Relaxed structures: Fm-3m CaSe(100) on P212121 BaGeO3(001)

6 cells of CaSe(100) on 4 of BaGeO3(001), with [001] along [010]; the film is strained by +3.5% and −3.7% in the plane and +0.3% along its normal. The learned potential PET-MAD placed the film on the substrate, for up to three pairs of terminations. DFT then relaxed up to 6 Å on each side of the interface, with the rest of the substrate held and the rest of the film rigid, and the same atoms of each slab alone.

The interface (24 Ba, 42 Ca, 24 Ge, 72 O and 42 Se atoms), relaxed in r2SCAN+rVV10:
204
Lattice="0 5.7 0 -18.3749 0 0 0 0 51.2" pbc="T T F"
O -17.296 5.239 6.861
O -12.703 5.239 6.861
O -8.109 5.239 6.861
O -3.515 5.239 6.861
Ba -15.072 1.008 7.265
Ba -10.478 1.008 7.265
Ba -5.884 1.008 7.265
Ba -1.291 1.008 7.265
O -17.3 2.298 7.793
O -12.706 2.298 7.793
O -8.113 2.298 7.793
O -3.519 2.298 7.793
Ge -17.59 3.985 7.976
Ge -12.997 3.985 7.976
Ge -8.403 3.985 7.976
Ge -3.809 3.985 7.976
O -14.794 4.011 8.315
O -10.2 4.011 8.315
O -5.606 4.011 8.315
O -1.013 4.011 8.315
O -17.093 4.425 9.676
O -12.5 4.425 9.676
O -7.906 4.425 9.676
O -3.312 4.425 9.676
Ge -15.316 4.561 9.944
Ge -10.722 4.561 9.944
Ge -6.128 4.561 9.944
Ge -1.535 4.561 9.944
O -15.021 0.567 10.029
O -10.428 0.567 10.029
O -5.834 0.567 10.029
O -1.24 0.567 10.029
Ba -17.378 1.796 10.749
Ba -12.784 1.796 10.749
Ba -8.19 1.796 10.749
Ba -3.597 1.796 10.749
O -14.97 3.496 11.248
O -10.376 3.496 11.248
O -5.782 3.496 11.248
O -1.189 3.496 11.248
O -17.205 0.644 13.123
O -12.611 0.644 13.123
O -8.018 0.644 13.123
O -3.424 0.644 13.123
Ba -14.821 4.665 13.599
Ba -10.227 4.665 13.599
Ba -5.633 4.665 13.599
Ba -1.04 4.665 13.599
O -17.179 3.449 14.253
O -12.585 3.449 14.253
O -7.992 3.449 14.253
O -3.398 3.449 14.253
Ge -16.887 1.754 14.402
Ge -12.293 1.754 14.402
Ge -7.7 1.754 14.402
Ge -3.106 1.754 14.402
O -15.103 1.648 14.72
O -10.509 1.648 14.72
O -5.915 1.648 14.72
O -1.322 1.648 14.72
O -17.4 1.202 16.044
O -12.806 1.202 16.044
O -8.212 1.202 16.044
O -3.618 1.202 16.044
Ge -14.59 1.097 16.362
Ge -9.997 1.097 16.362
Ge -5.403 1.097 16.362
Ge -0.809 1.097 16.362
O -14.882 5.101 16.511
O -10.289 5.101 16.511
O -5.695 5.101 16.511
O -1.101 5.101 16.511
Ba -17.118 3.885 17.165
Ba -12.524 3.885 17.165
Ba -7.93 3.885 17.165
Ba -3.337 3.885 17.165
O -14.908 2.206 17.642
O -10.315 2.206 17.642
O -5.721 2.206 17.642
O -1.127 2.206 17.642
O -8.185 5.077 19.463
O -3.316 5.101 19.459
O -12.67 4.942 19.622
O -17.332 4.969 19.618
Ba -15.046 0.927 20.007
Ba -10.479 0.982 20
Ba -1.277 1.04 20.036
Ba -5.919 1.2 19.976
O -8.132 2.292 20.59
O -3.594 2.363 20.598
O -12.704 2.133 20.718
O -17.249 2.174 20.721
Ge -8.445 3.976 20.759
Ge -3.798 4.071 20.751
Ge -12.958 3.83 20.903
Ge -17.614 3.855 20.896
O -5.516 4.546 21.023
O -10.201 4.001 21.148
O -14.736 3.91 21.221
O -1 3.812 21.282
O -7.828 4.648 22.306
O -3.319 4.614 22.388
O -17.063 4.348 22.545
O -12.408 4.233 22.591
Ge -6.096 4.301 22.733
O -15.003 0.487 22.797
Ge -15.278 4.486 22.843
O -1.097 0.408 22.937
O -10.504 0.492 22.878
O -5.877 2.611 22.863
Ge -10.612 4.47 22.85
Ge -1.584 4.456 22.876
Ba -8.128 1.454 23.432
Ba -3.641 1.5 23.392
Ba -17.315 1.711 23.504
Ba -12.823 1.673 23.521
O -5.796 5.546 23.894
O -9.96 3.398 24.023
O -14.978 3.336 24.086
O -1.635 3.264 24.11
Ca -5.817 0.072 26.279
Se -5.862 2.949 26.302
Ca -9.205 3.304 26.312
Se -15.027 0.435 26.401
Se -2.674 0.367 26.425
Ca -2.449 3.246 26.352
Ca -15.013 3.302 26.41
Se -9.016 0.413 26.457
Se -17.918 3.123 26.59
Se -12.105 3.146 26.564
Ca -18.069 0.263 26.809
Ca -11.98 0.289 26.824
Ca -5.844 3.101 29.305
Ca -8.835 0.335 29.435
Se -5.833 0.252 29.382
Ca -2.837 0.321 29.43
Se -8.934 3.187 29.396
Se -2.738 3.171 29.397
Ca -15.026 0.351 29.468
Ca -18.061 3.151 29.526
Se -15.017 3.201 29.474
Ca -11.974 3.161 29.522
Se -18.083 0.302 29.557
Se -11.969 0.312 29.564
Ca -18.085 0.313 32.422
Se -15.023 0.313 32.422
Ca -11.96 0.313 32.422
Se -8.898 0.313 32.422
Ca -5.835 0.313 32.422
Se -2.773 0.313 32.422
Se -18.085 3.163 32.422
Ca -15.023 3.163 32.422
Se -11.96 3.163 32.422
Ca -8.898 3.163 32.422
Se -5.835 3.163 32.422
Ca -2.773 3.163 32.422
Se -18.085 0.313 35.391
Ca -15.023 0.313 35.391
Se -11.96 0.313 35.391
Ca -8.898 0.313 35.391
Se -5.835 0.313 35.391
Ca -2.773 0.313 35.391
Ca -18.085 3.163 35.391
Se -15.023 3.163 35.391
Ca -11.96 3.163 35.391
Se -8.898 3.163 35.391
Ca -5.835 3.163 35.391
Se -2.773 3.163 35.391
Ca -18.085 0.313 38.361
Se -15.023 0.313 38.361
Ca -11.96 0.313 38.361
Se -8.898 0.313 38.361
Ca -5.835 0.313 38.361
Se -2.773 0.313 38.361
Se -18.085 3.163 38.361
Ca -15.023 3.163 38.361
Se -11.96 3.163 38.361
Ca -8.898 3.163 38.361
Se -5.835 3.163 38.361
Ca -2.773 3.163 38.361
Se -18.085 0.315 41.3
Ca -15.016 0.314 41.343
Se -11.96 0.315 41.3
Ca -8.891 0.314 41.343
Se -5.836 0.315 41.3
Ca -2.766 0.314 41.343
Ca -18.078 3.164 41.343
Se -15.023 3.165 41.3
Ca -11.953 3.164 41.343
Se -8.898 3.165 41.3
Ca -5.828 3.164 41.343
Se -2.773 3.165 41.3
Ca -18.081 0.316 44.195
Ca -11.956 0.316 44.195
Ca -5.831 0.316 44.195
Ca -15.018 3.166 44.195
Ca -8.893 3.166 44.195
Ca -2.768 3.166 44.195
Se -15.02 0.316 44.313
Se -8.895 0.316 44.313
Se -2.77 0.316 44.313
Se -18.082 3.166 44.313
Se -11.957 3.166 44.313
Se -5.832 3.166 44.313

The strained slab of Fm-3m CaSe(100) alone (42 Ca and 42 Se atoms), relaxed in r2SCAN+rVV10:
84
Lattice="0 5.7 0 -18.3749 0 0 0 0 32" pbc="T T F"
Se -15.023 0.31 7.078
Se -8.898 0.31 7.081
Se -2.774 0.308 7.079
Se -18.086 3.16 7.08
Se -11.96 3.159 7.079
Se -5.836 3.162 7.078
Ca -18.087 0.309 7.198
Ca -11.961 0.308 7.198
Ca -5.838 0.311 7.198
Ca -15.022 3.159 7.197
Ca -8.898 3.16 7.198
Ca -2.772 3.157 7.197
Ca -15.024 0.308 10.048
Ca -8.9 0.31 10.049
Ca -2.776 0.308 10.048
Ca -18.084 3.157 10.049
Ca -11.959 3.157 10.049
Ca -5.833 3.158 10.047
Se -18.088 0.308 10.091
Se -11.961 0.308 10.091
Se -5.837 0.309 10.091
Se -15.025 3.159 10.091
Se -8.901 3.16 10.092
Se -2.775 3.159 10.091
Ca -18.088 0.307 13.031
Se -15.026 0.307 13.031
Ca -11.963 0.307 13.031
Se -8.901 0.307 13.031
Ca -5.838 0.307 13.031
Se -2.776 0.307 13.031
Se -18.088 3.157 13.031
Ca -15.026 3.157 13.031
Se -11.963 3.157 13.031
Ca -8.901 3.157 13.031
Se -5.838 3.157 13.031
Ca -2.776 3.157 13.031
Se -18.088 0.307 16
Ca -15.026 0.307 16
Se -11.963 0.307 16
Ca -8.901 0.307 16
Se -5.838 0.307 16
Ca -2.776 0.307 16
Ca -18.088 3.157 16
Se -15.026 3.157 16
Ca -11.963 3.157 16
Se -8.901 3.157 16
Ca -5.838 3.157 16
Se -2.776 3.157 16
Ca -18.088 0.307 18.97
Se -15.026 0.307 18.97
Ca -11.963 0.307 18.97
Se -8.901 0.307 18.97
Ca -5.838 0.307 18.97
Se -2.776 0.307 18.97
Se -18.088 3.157 18.97
Ca -15.026 3.157 18.97
Se -11.963 3.157 18.97
Ca -8.901 3.157 18.97
Se -5.838 3.157 18.97
Ca -2.776 3.157 18.97
Se -18.088 0.308 21.909
Se -11.964 0.308 21.909
Se -5.838 0.308 21.909
Se -15.026 3.159 21.909
Se -8.901 3.159 21.909
Se -2.776 3.159 21.909
Ca -15.019 0.308 21.952
Ca -8.894 0.308 21.952
Ca -2.769 0.308 21.952
Ca -18.081 3.158 21.952
Ca -11.956 3.158 21.952
Ca -5.831 3.158 21.952
Ca -18.084 0.309 24.804
Ca -11.959 0.309 24.804
Ca -5.834 0.309 24.804
Ca -15.021 3.159 24.804
Ca -8.896 3.159 24.804
Ca -2.771 3.159 24.804
Se -15.023 0.31 24.922
Se -8.898 0.31 24.922
Se -2.773 0.31 24.922
Se -18.085 3.16 24.922
Se -11.96 3.16 24.922
Se -5.835 3.16 24.922
